Relaxed structures from a DFT study of ZnEt2 adsorbed on W(110), with half a layer of O in threefold hollows (2×1)

They can include metastable forms and reference structures, such as a clean host or a free molecule. Learned potentials proposed many of the starting structures, and made any amorphous part.

A slab (C4H10O8W64Zn), relaxed in r2SCAN+rVV10 with the first 32 atoms held:
87
Lattice="10.9511 0 0 -3.6504 10.3248 0 0 0 32" pbc="T T F"
W 0.913 1.291 5
W 3.65 1.291 5
W 6.388 1.291 5
W 9.126 1.291 5
W 0 3.872 5
W 2.738 3.872 5
W 5.476 3.872 5
W 8.213 3.872 5
W -0.913 6.453 5
W 1.825 6.453 5
W 4.563 6.453 5
W 7.301 6.453 5
W -1.825 9.034 5
W 0.913 9.034 5
W 3.65 9.034 5
W 6.388 9.034 5
W 0 0 7.235
W 2.738 0 7.235
W 5.476 0 7.235
W 8.213 0 7.235
W -0.913 2.581 7.235
W 1.825 2.581 7.235
W 4.563 2.581 7.235
W 7.301 2.581 7.235
W -1.825 5.162 7.235
W 0.913 5.162 7.235
W 3.65 5.162 7.235
W 6.388 5.162 7.235
W -2.738 7.744 7.235
W 0 7.744 7.235
W 2.738 7.744 7.235
W 5.476 7.744 7.235
W 0.903 1.296 9.485
W 3.636 1.303 9.457
W 6.374 1.303 9.5
W 9.111 1.305 9.452
W -0.012 3.879 9.49
W 2.723 3.887 9.464
W 5.471 3.881 9.495
W 8.192 3.875 9.452
W -0.932 6.452 9.483
W 1.803 6.472 9.482
W 4.551 6.477 9.503
W 7.284 6.463 9.45
W -1.827 9.033 9.496
W 0.901 9.036 9.483
W 3.646 9.042 9.508
W 6.374 9.045 9.454
W 5.381 0.125 11.643
W 10.86 0.09 11.641
W 9.035 5.259 11.635
W 1.825 2.538 11.696
W 7.318 2.565 11.711
W 4.458 2.674 11.699
W 9.946 2.666 11.657
W 0.913 5.125 11.714
W 6.4 5.14 11.704
W 3.552 5.268 11.671
W 5.499 7.722 11.704
W 8.143 7.831 11.662
W -0.902 10.3 11.709
W 4.584 10.297 11.703
W 0.057 7.725 11.8
W 2.642 7.787 11.763
O 1.333 0.879 12.858
O 6.826 0.906 12.852
O 0.427 3.466 12.868
O 5.947 3.487 12.881
O -0.52 5.988 12.87
O 5.03 6.079 12.876
O -1.427 8.671 12.874
O 4.167 8.681 12.887
C 1.266 8.062 13.755
H 2.348 8.308 13.834
Zn 3.122 3.656 13.909
H 0.813 9.025 14.024
H 1.426 6.07 14.637
C 1.014 7.052 14.876
H -0.051 6.927 15.063
H 0.622 4.067 15.703
H 1.108 2.386 15.846
C 2.785 3.784 15.823
H 1.494 7.394 15.798
H 3.02 4.803 16.142
C 1.348 3.4 16.174
H 3.505 3.12 16.311
H 1.181 3.443 17.255

A slab (C4H10O8W64Zn), relaxed in r2SCAN+rVV10 with the first 32 atoms held:
87
Lattice="10.9511 0 0 -3.6504 10.3248 0 0 0 32" pbc="T T F"
W 0.913 1.291 5
W 3.65 1.291 5
W 6.388 1.291 5
W 9.126 1.291 5
W 0 3.872 5
W 2.738 3.872 5
W 5.476 3.872 5
W 8.213 3.872 5
W -0.913 6.453 5
W 1.825 6.453 5
W 4.563 6.453 5
W 7.301 6.453 5
W -1.825 9.034 5
W 0.913 9.034 5
W 3.65 9.034 5
W 6.388 9.034 5
W 0 0 7.235
W 2.738 0 7.235
W 5.476 0 7.235
W 8.213 0 7.235
W -0.913 2.581 7.235
W 1.825 2.581 7.235
W 4.563 2.581 7.235
W 7.301 2.581 7.235
W -1.825 5.162 7.235
W 0.913 5.162 7.235
W 3.65 5.162 7.235
W 6.388 5.162 7.235
W -2.738 7.744 7.235
W 0 7.744 7.235
W 2.738 7.744 7.235
W 5.476 7.744 7.235
W 1.812 6.477 9.448
W 0.886 1.315 9.51
W 3.628 1.3 9.453
W 6.38 1.298 9.49
W 9.117 1.308 9.482
W -0.005 3.888 9.509
W 2.72 3.887 9.455
W 5.467 3.881 9.492
W 8.218 3.87 9.48
W -0.913 6.476 9.48
W 4.557 6.46 9.498
W 7.284 6.463 9.456
W -1.839 9.045 9.499
W 3.642 9.042 9.494
W 6.369 9.04 9.461
W 0.894 9.052 9.454
W 10.845 0.068 11.646
W 4.438 2.662 11.646
W 9.041 5.263 11.63
W 5.362 0.073 11.655
W 7.266 2.521 11.69
W 1.823 2.562 11.708
W 0.932 5.146 11.692
W 6.412 5.133 11.713
W 3.565 5.245 11.655
W 0.007 7.719 11.705
W 5.493 7.707 11.715
W 2.637 7.824 11.652
W 8.118 7.817 11.675
W -0.905 10.3 11.712
W 4.568 10.285 11.709
W 9.895 2.625 11.922
O 1.345 0.887 12.863
O 6.788 0.879 12.853
O 5.881 3.457 12.854
O 0.595 3.589 12.919
O -0.447 6.084 12.862
O 4.992 6.06 12.86
O 4.068 8.631 12.852
O -1.419 8.651 12.855
Zn 8.505 3.953 13.915
H -0.308 1.665 13.987
C 9.737 2.216 14.271
H 7.309 6.87 14.522
H 8.666 0.34 14.552
H -0.774 2.993 14.917
C 8.812 1.296 15.06
H 7.811 1.707 15.22
H -2.027 6.796 15.214
C 7.774 4.951 15.44
C 7.893 6.468 15.359
H 6.728 4.644 15.529
H 9.243 1.086 16.043
H 8.301 4.569 16.322
H 7.516 6.951 16.266

A slab (C4H10O8W64Zn), relaxed in r2SCAN+rVV10 with the first 32 atoms held:
87
Lattice="10.9511 0 0 -3.6504 10.3248 0 0 0 32" pbc="T T F"
W 0.913 1.291 5
W 3.65 1.291 5
W 6.388 1.291 5
W 9.126 1.291 5
W 0 3.872 5
W 2.738 3.872 5
W 5.476 3.872 5
W 8.213 3.872 5
W -0.913 6.453 5
W 1.825 6.453 5
W 4.563 6.453 5
W 7.301 6.453 5
W -1.825 9.034 5
W 0.913 9.034 5
W 3.65 9.034 5
W 6.388 9.034 5
W 0 0 7.235
W 2.738 0 7.235
W 5.476 0 7.235
W 8.213 0 7.235
W -0.913 2.581 7.235
W 1.825 2.581 7.235
W 4.563 2.581 7.235
W 7.301 2.581 7.235
W -1.825 5.162 7.235
W 0.913 5.162 7.235
W 3.65 5.162 7.235
W 6.388 5.162 7.235
W -2.738 7.744 7.235
W 0 7.744 7.235
W 2.738 7.744 7.235
W 5.476 7.744 7.235
W 0.903 1.296 9.484
W 3.635 1.303 9.457
W 6.374 1.303 9.5
W 9.111 1.305 9.452
W -0.013 3.879 9.49
W 2.723 3.887 9.464
W 5.47 3.881 9.495
W 8.192 3.875 9.452
W -0.932 6.452 9.484
W 1.803 6.472 9.483
W 4.551 6.478 9.501
W 7.285 6.463 9.45
W -1.827 9.033 9.496
W 0.902 9.036 9.484
W 3.646 9.043 9.508
W 6.375 9.045 9.454
W 5.381 0.126 11.644
W 10.859 0.089 11.641
W 9.035 5.259 11.636
W 1.824 2.537 11.694
W 7.318 2.564 11.712
W 4.459 2.675 11.695
W 9.946 2.666 11.658
W 0.914 5.124 11.715
W 6.4 5.14 11.704
W 3.551 5.269 11.671
W 5.499 7.722 11.704
W 8.143 7.83 11.662
W -0.901 10.3 11.71
W 4.584 10.297 11.703
W 0.058 7.724 11.801
W 2.643 7.787 11.764
O 1.334 0.881 12.857
O 6.826 0.906 12.853
O 0.426 3.465 12.869
O 5.945 3.486 12.88
O -0.521 5.988 12.87
O 5.031 6.079 12.877
O -1.426 8.671 12.874
O 4.167 8.682 12.888
C 1.268 8.055 13.759
H 2.35 8.299 13.838
Zn 3.11 3.679 13.899
H 0.817 9.019 14.027
H 1.423 6.063 14.649
C 1.012 7.048 14.883
H -0.053 6.926 15.069
C 2.917 3.623 15.834
H 1.491 7.394 15.804
H 2.592 1.466 15.931
H 4.274 1.94 16.145
H 1.887 3.907 16.065
H 3.572 4.384 16.268
C 3.244 2.228 16.366
H 3.12 2.176 17.453

A slab (C4H10O8W64Zn), relaxed in r2SCAN+rVV10 with the first 32 atoms held:
87
Lattice="10.9511 0 0 -3.6504 10.3248 0 0 0 32" pbc="T T F"
W 0.913 1.291 5
W 3.65 1.291 5
W 6.388 1.291 5
W 9.126 1.291 5
W 0 3.872 5
W 2.738 3.872 5
W 5.476 3.872 5
W 8.213 3.872 5
W -0.913 6.453 5
W 1.825 6.453 5
W 4.563 6.453 5
W 7.301 6.453 5
W -1.825 9.034 5
W 0.913 9.034 5
W 3.65 9.034 5
W 6.388 9.034 5
W 0 0 7.235
W 2.738 0 7.235
W 5.476 0 7.235
W 8.213 0 7.235
W -0.913 2.581 7.235
W 1.825 2.581 7.235
W 4.563 2.581 7.235
W 7.301 2.581 7.235
W -1.825 5.162 7.235
W 0.913 5.162 7.235
W 3.65 5.162 7.235
W 6.388 5.162 7.235
W -2.738 7.744 7.235
W 0 7.744 7.235
W 2.738 7.744 7.235
W 5.476 7.744 7.235
W 0.906 1.298 9.496
W 3.633 1.295 9.459
W 6.374 1.303 9.501
W 9.108 1.308 9.458
W -0.007 3.878 9.491
W 2.73 3.89 9.479
W 5.452 3.895 9.509
W 8.192 3.881 9.454
W -0.92 6.462 9.494
W 1.825 6.453 9.474
W 4.555 6.469 9.514
W 7.284 6.468 9.457
W -1.831 9.04 9.499
W 0.896 9.044 9.457
W 3.652 9.059 9.479
W 6.375 9.057 9.451
W 4.464 2.648 11.644
W 9.005 5.24 11.65
W 2.658 7.85 11.626
W 5.382 0.078 11.677
W 10.852 0.076 11.656
W 1.828 2.535 11.699
W 7.311 2.558 11.715
W 9.928 2.653 11.659
W 0.876 5.098 11.685
W 6.388 5.14 11.708
W 0.031 7.71 11.717
W 5.496 7.726 11.699
W 8.129 7.825 11.659
W -0.892 10.284 11.714
W 4.573 10.3 11.707
W 3.505 5.237 11.869
O 1.338 0.886 12.85
O 6.805 0.912 12.857
O 0.416 3.451 12.86
O 5.897 3.471 12.864
O -0.503 6.033 12.859
O 5.125 6.143 12.908
O -1.39 8.639 12.861
O 4.116 8.664 12.866
H 3.63 4.051 13.645
Zn 2.103 6.552 13.91
C 3.094 4.777 14.314
H 1.108 9.62 14.376
H 2.22 4.193 14.621
H 4.823 5.784 15.174
H 2.661 9.417 15.176
H 0.268 7.466 15.333
C 1.341 7.681 15.334
C 1.599 9.178 15.254
C 4.019 5.115 15.476
H 4.478 4.203 15.871
H 1.2 9.703 16.128
H 3.466 5.586 16.29
H 1.755 7.271 16.261

A slab (C4H10O8W64Zn), relaxed in r2SCAN+rVV10 with the first 32 atoms held:
87
Lattice="10.9511 0 0 -3.6504 10.3248 0 0 0 32" pbc="T T F"
W 0.913 1.291 5
W 3.65 1.291 5
W 6.388 1.291 5
W 9.126 1.291 5
W 0 3.872 5
W 2.738 3.872 5
W 5.476 3.872 5
W 8.213 3.872 5
W -0.913 6.453 5
W 1.825 6.453 5
W 4.563 6.453 5
W 7.301 6.453 5
W -1.825 9.034 5
W 0.913 9.034 5
W 3.65 9.034 5
W 6.388 9.034 5
W 0 0 7.235
W 2.738 0 7.235
W 5.476 0 7.235
W 8.213 0 7.235
W -0.913 2.581 7.235
W 1.825 2.581 7.235
W 4.563 2.581 7.235
W 7.301 2.581 7.235
W -1.825 5.162 7.235
W 0.913 5.162 7.235
W 3.65 5.162 7.235
W 6.388 5.162 7.235
W -2.738 7.744 7.235
W 0 7.744 7.235
W 2.738 7.744 7.235
W 5.476 7.744 7.235
W 0.904 1.301 9.498
W 3.632 1.301 9.458
W 6.377 1.301 9.501
W 9.106 1.304 9.461
W -0.009 3.881 9.5
W 2.72 3.885 9.465
W 5.464 3.883 9.501
W 8.195 3.881 9.458
W -0.922 6.463 9.501
W 1.809 6.463 9.463
W 4.553 6.463 9.502
W 7.285 6.466 9.458
W -1.835 9.043 9.501
W 0.895 9.045 9.46
W 3.641 9.045 9.499
W 6.372 9.05 9.458
W 5.378 0.083 11.665
W 10.85 0.085 11.66
W 1.834 2.552 11.711
W 7.312 2.558 11.719
W 4.458 2.653 11.659
W 9.933 2.663 11.666
W 0.92 5.134 11.718
W 6.405 5.14 11.696
W 3.534 5.235 11.68
W 9.023 5.243 11.662
W 0.019 7.717 11.717
W 5.492 7.729 11.705
W 2.641 7.826 11.662
W 8.115 7.826 11.667
W -0.896 10.298 11.713
W 4.576 10.303 11.718
O 1.336 0.903 12.853
O 6.807 0.908 12.862
O 0.422 3.485 12.858
O 5.89 3.492 12.868
O -0.495 6.069 12.858
O 5.028 6.092 12.864
O 4.078 8.65 12.857
O -1.394 8.656 12.854
H 3.007 4.841 14.033
H 7.16 7.416 14.21
H 3.676 2.376 14.462
H 7.81 4.924 14.52
C 3.444 4.488 14.999
Zn 5.332 4.993 14.979
H 2.067 2.776 15.061
C 3.131 3.007 15.18
C 7.201 5.484 15.248
C 7.521 6.973 15.157
H -2.356 7.184 15.198
H 2.902 5.078 15.747
H 7.037 7.546 15.952
H 3.431 2.661 16.173
H 7.518 5.104 16.226

A slab (C4H10O8W64Zn), relaxed in r2SCAN+rVV10 with the first 32 atoms held:
87
Lattice="10.9511 0 0 -3.6504 10.3248 0 0 0 32" pbc="T T F"
W 0.913 1.291 5
W 3.65 1.291 5
W 6.388 1.291 5
W 9.126 1.291 5
W 0 3.872 5
W 2.738 3.872 5
W 5.476 3.872 5
W 8.213 3.872 5
W -0.913 6.453 5
W 1.825 6.453 5
W 4.563 6.453 5
W 7.301 6.453 5
W -1.825 9.034 5
W 0.913 9.034 5
W 3.65 9.034 5
W 6.388 9.034 5
W 0 0 7.235
W 2.738 0 7.235
W 5.476 0 7.235
W 8.213 0 7.235
W -0.913 2.581 7.235
W 1.825 2.581 7.235
W 4.563 2.581 7.235
W 7.301 2.581 7.235
W -1.825 5.162 7.235
W 0.913 5.162 7.235
W 3.65 5.162 7.235
W 6.388 5.162 7.235
W -2.738 7.744 7.235
W 0 7.744 7.235
W 2.738 7.744 7.235
W 5.476 7.744 7.235
W 0.906 1.301 9.495
W 3.63 1.301 9.45
W 6.374 1.298 9.49
W 9.11 1.302 9.461
W -0.01 3.899 9.495
W 2.722 3.886 9.455
W 5.463 3.874 9.493
W 8.196 3.888 9.477
W -0.915 6.464 9.507
W 1.81 6.466 9.454
W 4.561 6.454 9.498
W 7.295 6.453 9.487
W -1.841 9.045 9.503
W 3.64 9.039 9.486
W 6.374 9.045 9.459
W 0.897 9.05 9.452
W 4.465 2.672 11.646
W 2.639 7.827 11.647
W 5.38 0.09 11.654
W 10.848 0.088 11.69
W 7.298 2.54 11.709
W 1.828 2.565 11.706
W 9.931 2.688 11.658
W 0.913 5.144 11.707
W 3.56 5.251 11.66
W 0.017 7.717 11.7
W 5.478 7.716 11.709
W 8.11 7.857 11.663
W -0.896 10.316 11.705
W 4.561 10.276 11.694
W 6.415 5.146 11.761
W 9.011 5.207 11.791
O -1.369 8.678 12.844
O 1.375 0.906 12.875
O 6.815 0.881 12.869
O 5.873 3.412 12.875
O 0.452 3.498 12.88
O -0.432 6.11 12.894
O 4.974 6.078 12.872
O 4.067 8.621 12.861
C 7.876 5.433 13.749
Zn 9.485 1.135 13.887
H 6.919 4.947 13.991
H 8.596 4.673 14.109
H 7.356 7.522 14.157
C 7.973 6.708 14.576
H -1.955 7.073 14.643
H 7.589 6.549 15.588
C 9.365 0.997 15.824
H 5.367 9.164 15.811
H 7.062 9.611 15.988
H 8.351 1.282 16.117
H 10.053 1.72 16.269
C 6.043 9.894 16.265
H 5.96 9.781 17.351

A slab (C4H10O8W64Zn), relaxed in r2SCAN+rVV10 with the first 32 atoms held:
87
Lattice="10.9511 0 0 -3.6504 10.3248 0 0 0 32" pbc="T T F"
W 0.913 1.291 5
W 3.65 1.291 5
W 6.388 1.291 5
W 9.126 1.291 5
W 0 3.872 5
W 2.738 3.872 5
W 5.476 3.872 5
W 8.213 3.872 5
W -0.913 6.453 5
W 1.825 6.453 5
W 4.563 6.453 5
W 7.301 6.453 5
W -1.825 9.034 5
W 0.913 9.034 5
W 3.65 9.034 5
W 6.388 9.034 5
W 0 0 7.235
W 2.738 0 7.235
W 5.476 0 7.235
W 8.213 0 7.235
W -0.913 2.581 7.235
W 1.825 2.581 7.235
W 4.563 2.581 7.235
W 7.301 2.581 7.235
W -1.825 5.162 7.235
W 0.913 5.162 7.235
W 3.65 5.162 7.235
W 6.388 5.162 7.235
W -2.738 7.744 7.235
W 0 7.744 7.235
W 2.738 7.744 7.235
W 5.476 7.744 7.235
W 0.909 1.301 9.486
W 3.631 1.301 9.455
W 6.379 1.297 9.494
W 9.108 1.302 9.454
W -0.016 3.892 9.502
W 2.72 3.88 9.451
W 5.462 3.874 9.492
W 8.196 3.887 9.476
W -0.919 6.468 9.511
W 1.81 6.466 9.454
W 4.558 6.452 9.487
W 7.297 6.454 9.489
W -1.83 9.041 9.5
W 3.637 9.042 9.493
W 6.371 9.042 9.457
W 0.898 9.052 9.457
W 10.858 0.101 11.649
W 3.561 5.256 11.645
W 5.381 0.085 11.663
W 7.301 2.547 11.705
W 1.833 2.558 11.706
W 4.463 2.675 11.654
W 9.938 2.666 11.655
W 0.921 5.149 11.706
W 0.009 7.72 11.706
W 5.465 7.704 11.7
W 2.645 7.837 11.651
W 8.1 7.864 11.697
W -0.896 10.309 11.712
W 4.58 10.303 11.704
W 6.422 5.145 11.766
W 9.011 5.201 11.786
O 1.356 0.915 12.868
O 6.816 0.902 12.856
O 5.881 3.433 12.873
O 0.42 3.492 12.856
O 4.945 6.048 12.876
O -0.416 6.102 12.893
O -1.352 8.658 12.881
O 4.081 8.652 12.872
C 7.934 5.45 13.761
Zn 6.673 8.929 13.88
H 6.847 5.496 13.954
H 8.278 6.438 14.097
H 8.053 3.388 14.489
H -1.365 4.263 14.593
C 8.503 4.365 14.687
H 9.948 1.37 15.131
H 8.372 0.59 15.18
C 9.349 0.629 15.668
H 8.288 4.618 15.731
C 6.381 9.586 15.689
H 5.775 8.847 16.221
H 7.353 9.634 16.186
H 9.189 1.015 16.681

A slab (C4H10O8W64Zn), relaxed in r2SCAN+rVV10 with the first 32 atoms held:
87
Lattice="10.9511 0 0 -3.6504 10.3248 0 0 0 32" pbc="T T F"
W 0.913 1.291 5
W 3.65 1.291 5
W 6.388 1.291 5
W 9.126 1.291 5
W 0 3.872 5
W 2.738 3.872 5
W 5.476 3.872 5
W 8.213 3.872 5
W -0.913 6.453 5
W 1.825 6.453 5
W 4.563 6.453 5
W 7.301 6.453 5
W -1.825 9.034 5
W 0.913 9.034 5
W 3.65 9.034 5
W 6.388 9.034 5
W 0 0 7.235
W 2.738 0 7.235
W 5.476 0 7.235
W 8.213 0 7.235
W -0.913 2.581 7.235
W 1.825 2.581 7.235
W 4.563 2.581 7.235
W 7.301 2.581 7.235
W -1.825 5.162 7.235
W 0.913 5.162 7.235
W 3.65 5.162 7.235
W 6.388 5.162 7.235
W -2.738 7.744 7.235
W 0 7.744 7.235
W 2.738 7.744 7.235
W 5.476 7.744 7.235
W 0.898 1.298 9.492
W 3.635 1.301 9.462
W 6.385 1.298 9.496
W 9.107 1.301 9.455
W -0.013 3.873 9.492
W 2.719 3.886 9.473
W 5.465 3.893 9.495
W 8.198 3.883 9.452
W -0.915 6.457 9.495
W 1.818 6.454 9.482
W 4.559 6.462 9.508
W 7.284 6.466 9.452
W -1.838 9.04 9.486
W 0.899 9.045 9.459
W 3.635 9.046 9.506
W 6.372 9.051 9.454
W 8.114 7.835 11.644
W 5.371 0.079 11.698
W 10.857 0.096 11.659
W 1.824 2.554 11.709
W 7.309 2.561 11.707
W 4.456 2.687 11.654
W 9.946 2.681 11.655
W 6.394 5.143 11.703
W 9.032 5.252 11.653
W -0.001 7.724 11.709
W 5.49 7.72 11.701
W 2.631 7.852 11.665
W -0.914 10.286 11.698
W 4.577 10.312 11.713
W 0.935 5.155 11.754
W 3.543 5.204 11.777
O 1.341 0.896 12.87
O 6.85 0.907 12.881
O 0.419 3.45 12.882
O 5.928 3.495 12.874
O -0.532 6.084 12.861
O 5.057 6.107 12.884
O -1.414 8.626 12.862
O 4.091 8.664 12.855
C 2.442 5.628 13.708
Zn 4.038 1.052 13.909
H 1.352 5.616 13.895
H 2.712 6.658 13.992
H 2.596 3.657 14.617
H 4.127 4.544 14.62
C 3.045 4.646 14.724
H 1.599 1.802 15.677
H 2.843 4.994 15.742
H 1.839 0.073 15.829
C 3.701 1.212 15.82
H 4.081 2.184 16.149
C 2.22 1.042 16.157
H 4.308 0.448 16.314
H 2.048 1.114 17.236

The free adsorbate (C4H10Zn), relaxed in r2SCAN+rVV10:
15
C4H10Zn
Zn -0.029 -0.005 -0.071
C -0.577 2.857 0.125
C -1.178 1.472 0.397
H -1.266 3.662 0.399
H 0.343 3.019 0.69
H -0.331 2.994 -0.93
H -2.12 1.359 -0.151
H -1.444 1.383 1.456
C 0.634 -2.844 -0.006
C 1.116 -1.487 -0.532
H -0.354 -3.103 -0.394
H 1.311 -3.656 -0.288
H 0.56 -2.854 1.084
H 2.124 -1.277 -0.157
H 1.211 -1.521 -1.623

A slab (C4H10O8W64Zn), relaxed in rev-vdW-DF2 with the first 32 atoms held:
87
Lattice="10.9873 0 0 -3.6624 10.3589 0 0 0 32.1056" pbc="T T F"
W 0.916 1.295 5.017
W 3.662 1.295 5.017
W 6.409 1.295 5.017
W 9.156 1.295 5.017
W 0 3.885 5.017
W 2.747 3.885 5.017
W 5.494 3.885 5.017
W 8.24 3.885 5.017
W -0.916 6.474 5.017
W 1.831 6.474 5.017
W 4.578 6.474 5.017
W 7.325 6.474 5.017
W -1.831 9.064 5.017
W 0.916 9.064 5.017
W 3.662 9.064 5.017
W 6.409 9.064 5.017
W 0 0 7.259
W 2.747 0 7.259
W 5.494 0 7.259
W 8.24 0 7.259
W -0.916 2.59 7.259
W 1.831 2.59 7.259
W 4.578 2.59 7.259
W 7.325 2.59 7.259
W -1.831 5.179 7.259
W 0.916 5.179 7.259
W 3.662 5.179 7.259
W 6.409 5.179 7.259
W -2.747 7.77 7.259
W 0 7.77 7.259
W 2.747 7.77 7.259
W 5.494 7.77 7.259
W 0.887 1.319 9.538
W 3.638 1.305 9.481
W 6.399 1.301 9.518
W 9.146 1.315 9.512
W -0.006 3.9 9.537
W 2.727 3.902 9.483
W 5.484 3.894 9.52
W 8.246 3.884 9.509
W -0.917 6.497 9.51
W 1.817 6.501 9.476
W 4.571 6.482 9.527
W 7.309 6.486 9.485
W -1.847 9.074 9.528
W 0.896 9.083 9.482
W 3.653 9.073 9.523
W 6.389 9.071 9.49
W 5.376 0.083 11.69
W 10.876 0.075 11.682
W 7.286 2.538 11.727
W 1.821 2.573 11.739
W 4.447 2.68 11.684
W 0.929 5.166 11.722
W 6.425 5.156 11.742
W 3.57 5.272 11.69
W 9.066 5.277 11.674
W 0.002 7.747 11.735
W 5.504 7.739 11.747
W 8.138 7.848 11.711
W 2.641 7.857 11.69
W -0.912 10.337 11.741
W 4.576 10.326 11.744
W 9.921 2.633 11.974
O 1.358 0.892 12.905
O 6.81 0.887 12.899
O 5.897 3.477 12.899
O -0.448 6.11 12.904
O 5.01 6.085 12.902
O -1.42 8.681 12.898
O 4.082 8.664 12.898
O 0.599 3.61 12.965
Zn 8.529 3.964 13.995
H -0.209 1.666 14.086
C 9.823 2.174 14.308
H 8.811 0.251 14.566
H 7.404 6.884 14.616
H -0.791 2.988 14.969
C 8.907 1.222 15.077
H 7.879 1.596 15.21
H -1.989 6.773 15.38
C 7.794 4.943 15.548
C 7.947 6.461 15.479
H 6.733 4.651 15.605
H 9.323 1.027 16.079
H 8.302 4.533 16.436
H 7.537 6.947 16.381

A slab (C4H10O8W64Zn), relaxed in vdW-DF2 with the first 32 atoms held:
87
Lattice="11.2424 0 0 -3.7475 10.5994 0 0 0 32.8512" pbc="T T F"
W 0.937 1.325 5.133
W 3.747 1.325 5.133
W 6.558 1.325 5.133
W 9.369 1.325 5.133
W 0 3.975 5.133
W 2.811 3.975 5.133
W 5.622 3.975 5.133
W 8.431 3.975 5.133
W -0.937 6.625 5.133
W 1.873 6.625 5.133
W 4.684 6.625 5.133
W 7.495 6.625 5.133
W -1.874 9.274 5.133
W 0.937 9.274 5.133
W 3.747 9.274 5.133
W 6.558 9.274 5.133
W 0 0 7.427
W 2.811 0 7.427
W 5.622 0 7.427
W 8.431 0 7.427
W -0.937 2.65 7.427
W 1.873 2.65 7.427
W 4.684 2.65 7.427
W 7.495 2.65 7.427
W -1.874 5.299 7.427
W 0.937 5.299 7.427
W 3.747 5.299 7.427
W 6.558 5.299 7.427
W -2.811 7.95 7.427
W 0 7.95 7.427
W 2.811 7.95 7.427
W 5.622 7.95 7.427
W 3.726 1.335 9.702
W 6.552 1.333 9.746
W 9.361 1.34 9.731
W 2.795 3.991 9.697
W 5.615 3.977 9.737
W 8.445 3.973 9.743
W -0.936 6.635 9.748
W 4.676 6.632 9.748
W 7.479 6.631 9.712
W 1.861 6.652 9.697
W -1.883 9.284 9.745
W 0.914 9.291 9.701
W 3.737 9.283 9.745
W 6.536 9.284 9.707
W 0.913 1.35 9.759
W 0 3.994 9.76
W 4.552 2.757 11.948
W 5.484 0.075 11.968
W 11.112 0.089 11.966
W 1.888 2.631 12.008
W 7.505 2.602 12.031
W 0.968 5.283 11.994
W 6.576 5.258 12.02
W 3.651 5.401 11.956
W 9.249 5.394 12.002
W 0.019 7.928 12.015
W 5.645 7.92 12.018
W 2.692 8.047 11.962
W 8.313 8.047 11.968
W -0.932 10.568 12.02
W 4.693 10.559 12.018
W 10.134 2.674 12.239
O 1.362 0.926 13.184
O 6.942 0.883 13.164
O 6.049 3.525 13.183
O 0.602 3.672 13.218
O -0.441 6.233 13.193
O 5.123 6.221 13.193
O -1.432 8.877 13.193
O 4.182 8.864 13.179
Zn 7.941 6.338 14.377
C 9.649 2.766 14.481
H -0.708 2.151 14.714
H -1.311 3.787 14.756
H 8.235 1.248 15.221
H 7.563 2.874 15.193
C 8.478 2.301 15.365
H 6.219 8.57 15.785
H 7.888 9.151 15.784
C 7.698 7.014 16.256
C 7.19 8.471 16.279
H 8.752 2.437 16.417
H 6.998 6.332 16.743
H 8.668 6.917 16.748
H 7.068 8.82 17.31

A slab (C4H10O8W64Zn), relaxed in rev-vdW-DF2 with the first 32 atoms held:
87
Lattice="10.9873 0 0 -3.6624 10.3589 0 0 0 32.1056" pbc="T T F"
W 0.916 1.295 5.017
W 3.662 1.295 5.017
W 6.409 1.295 5.017
W 9.156 1.295 5.017
W 0 3.885 5.017
W 2.747 3.885 5.017
W 5.494 3.885 5.017
W 8.24 3.885 5.017
W -0.916 6.474 5.017
W 1.831 6.474 5.017
W 4.578 6.474 5.017
W 7.325 6.474 5.017
W -1.831 9.064 5.017
W 0.916 9.064 5.017
W 3.662 9.064 5.017
W 6.409 9.064 5.017
W 0 0 7.259
W 2.747 0 7.259
W 5.494 0 7.259
W 8.24 0 7.259
W -0.916 2.59 7.259
W 1.831 2.59 7.259
W 4.578 2.59 7.259
W 7.325 2.59 7.259
W -1.831 5.179 7.259
W 0.916 5.179 7.259
W 3.662 5.179 7.259
W 6.409 5.179 7.259
W -2.747 7.77 7.259
W 0 7.77 7.259
W 2.747 7.77 7.259
W 5.494 7.77 7.259
W 0.912 1.306 9.514
W 3.642 1.307 9.482
W 6.4 1.301 9.524
W 9.138 1.308 9.483
W -0.018 3.905 9.532
W 2.729 3.895 9.48
W 5.48 3.888 9.522
W 8.221 3.901 9.505
W -0.923 6.49 9.539
W 1.815 6.489 9.482
W 4.573 6.473 9.516
W 7.32 6.476 9.518
W -1.836 9.072 9.527
W 0.9 9.084 9.486
W 3.649 9.071 9.522
W 6.391 9.073 9.486
W 5.393 0.093 11.7
W 10.889 0.108 11.688
W 1.832 2.568 11.736
W 7.318 2.559 11.738
W 4.472 2.688 11.691
W 9.965 2.683 11.694
W 0.918 5.167 11.738
W 3.566 5.281 11.682
W 0.004 7.748 11.738
W 5.479 7.736 11.735
W 2.647 7.869 11.688
W 8.128 7.899 11.727
W -0.904 10.345 11.744
W 4.589 10.341 11.739
W 6.436 5.167 11.801
W 9.039 5.223 11.821
O 1.365 0.922 12.914
O 6.841 0.908 12.902
O 0.428 3.505 12.902
O 5.897 3.45 12.916
O -0.416 6.123 12.937
O 4.959 6.075 12.921
O -1.354 8.69 12.926
O 4.09 8.683 12.914
C 7.956 5.465 13.806
H 6.861 5.524 13.995
Zn 6.731 8.942 13.953
H 8.313 6.459 14.137
H 8.058 3.395 14.544
H -1.383 4.274 14.659
C 8.513 4.378 14.742
H 8.472 0.578 15.355
H 10.084 1.323 15.383
H 8.286 4.639 15.79
C 6.432 9.531 15.805
C 9.45 0.559 15.86
H 5.798 8.768 16.283
H 7.412 9.517 16.308
H 9.285 0.878 16.904
